Relaxed surfaces of TmPt2Cu (P4/mmm)

Miller indices refer to the conventional cell with roughly a = 4.1 Å, c = 3.9 Å. A slab's termination, or an adsorbate's site, needn't be the most stable one. Unless it was free, the lattice is the bulk crystal's, which may come from another functional.

A (111) slab (4 Cu, 8 Pt and 4 Tm atoms), relaxed in RPBE:
16
Lattice="5.7266 0 0 2.7087 5.0455 0 0 0 22.3673" pbc="T T F"
Tm 8.306 4.968 7.518
Pt 6.952 2.438 7.732
Pt 5.436 4.972 7.732
Cu 4.145 2.479 7.752
Cu 1.456 0.871 9.984
Pt 4.404 0.896 9.969
Tm 5.731 3.428 10.031
Pt 2.872 3.456 9.969
Tm 3.014 1.803 12.336
Pt 5.872 1.774 12.398
Pt 4.341 4.335 12.398
Cu 7.289 4.36 12.383
Pt 3.308 0.258 14.635
Pt 1.792 2.793 14.635
Cu 4.6 2.751 14.615
Tm 0.439 0.262 14.849

A (111) slab with O added as an adsorbate (4 Cu, 1 O, 8 Pt and 4 Tm atoms), relaxed in RPBE with the first 8 atoms held:
17
Lattice="5.7266 0 0 2.7087 5.0455 0 0 0 22.3673" pbc="T T F"
Tm 8.306 4.968 6.268
Pt 6.952 2.438 6.482
Cu 4.145 2.479 6.502
Pt 5.436 4.972 6.482
Cu 1.456 0.871 8.734
Pt 4.404 0.896 8.719
Pt 2.872 3.456 8.719
Tm 5.731 3.428 8.781
Tm 3.008 1.814 11.058
Pt 5.863 1.763 11.123
Cu 7.292 4.393 11.086
Pt 4.347 4.341 11.191
Pt 1.71 2.856 13.249
Pt 3.167 0.215 13.348
Cu 4.563 2.837 13.419
Tm 0.363 0.333 13.751
O 4.462 1.291 14.635

A (111) slab with O added as an adsorbate (4 Cu, 1 O, 8 Pt and 4 Tm atoms), relaxed in RPBE with the first 8 atoms held:
17
Lattice="5.7266 0 0 2.7087 5.0455 0 0 0 22.3673" pbc="T T F"
Tm 8.306 4.968 6.268
Pt 6.952 2.438 6.482
Cu 4.145 2.479 6.502
Pt 5.436 4.972 6.482
Cu 1.456 0.871 8.734
Pt 4.404 0.896 8.719
Pt 2.872 3.456 8.719
Tm 5.731 3.428 8.781
Tm 3.019 1.797 11.059
Pt 5.892 1.778 11.125
Cu 7.329 4.357 11.114
Pt 4.318 4.325 11.186
Pt 3.361 0.273 13.28
Cu 4.636 2.84 13.442
Pt 1.941 2.965 13.383
Tm 0.527 0.394 13.789
O 6.072 2.272 14.649

A (111) slab with CO added as an adsorbate (1 C, 4 Cu, 1 O, 8 Pt and 4 Tm atoms), relaxed in RPBE with the first 8 atoms held:
18
Lattice="5.7266 0 0 2.7087 5.0455 0 0 0 22.3673" pbc="T T F"
Tm 8.306 4.968 6.268
Pt 6.952 2.438 6.482
Cu 4.145 2.479 6.502
Pt 5.436 4.972 6.482
Cu 1.456 0.871 8.734
Pt 4.404 0.896 8.719
Pt 2.872 3.456 8.719
Tm 5.731 3.428 8.781
Tm 3.039 1.818 11.099
Pt 5.898 1.761 11.142
Pt 4.34 4.364 11.142
Cu 7.269 4.348 11.165
Cu 4.841 2.896 13.301
Pt 3.333 0.277 13.549
Pt 1.821 2.805 13.549
Tm 0.446 0.267 13.597
C 2.843 1.7 14.96
O 3.024 1.809 16.132

A (111) slab with CO added as an adsorbate (1 C, 4 Cu, 1 O, 8 Pt and 4 Tm atoms), relaxed in RPBE with the first 8 atoms held:
18
Lattice="5.7266 0 0 2.7087 5.0455 0 0 0 22.3673" pbc="T T F"
Tm 8.306 4.968 6.268
Pt 6.952 2.438 6.482
Cu 4.145 2.479 6.502
Pt 5.436 4.972 6.482
Cu 1.456 0.871 8.734
Pt 4.404 0.896 8.719
Pt 2.872 3.456 8.719
Tm 5.731 3.428 8.781
Tm 3.011 1.787 11.069
Pt 4.3 4.332 11.142
Pt 5.897 1.793 11.17
Cu 7.263 4.322 11.151
Cu 4.517 2.742 13.335
Pt 3.194 0.274 13.382
Tm 0.329 0.235 13.553
Pt 1.524 2.819 13.564
C 1.699 2.874 15.441
O 1.819 2.849 16.599

A (111) slab with CO added as an adsorbate (1 C, 4 Cu, 1 O, 8 Pt and 4 Tm atoms), relaxed in RPBE with the first 8 atoms held:
18
Lattice="5.7266 0 0 2.7087 5.0455 0 0 0 22.3673" pbc="T T F"
Tm 8.306 4.968 6.268
Pt 6.952 2.438 6.482
Cu 4.145 2.479 6.502
Pt 5.436 4.972 6.482
Cu 1.456 0.871 8.734
Pt 4.404 0.896 8.719
Pt 2.872 3.456 8.719
Tm 5.731 3.428 8.781
Tm 3.007 1.799 11.074
Cu 7.289 4.361 11.102
Pt 5.885 1.779 11.16
Pt 4.348 4.345 11.16
Cu 4.491 2.69 13.331
Pt 3.227 0.13 13.509
Pt 1.635 2.791 13.508
Tm 0.414 0.252 13.587
C 6.769 4.053 15.086
O 6.616 3.962 16.255
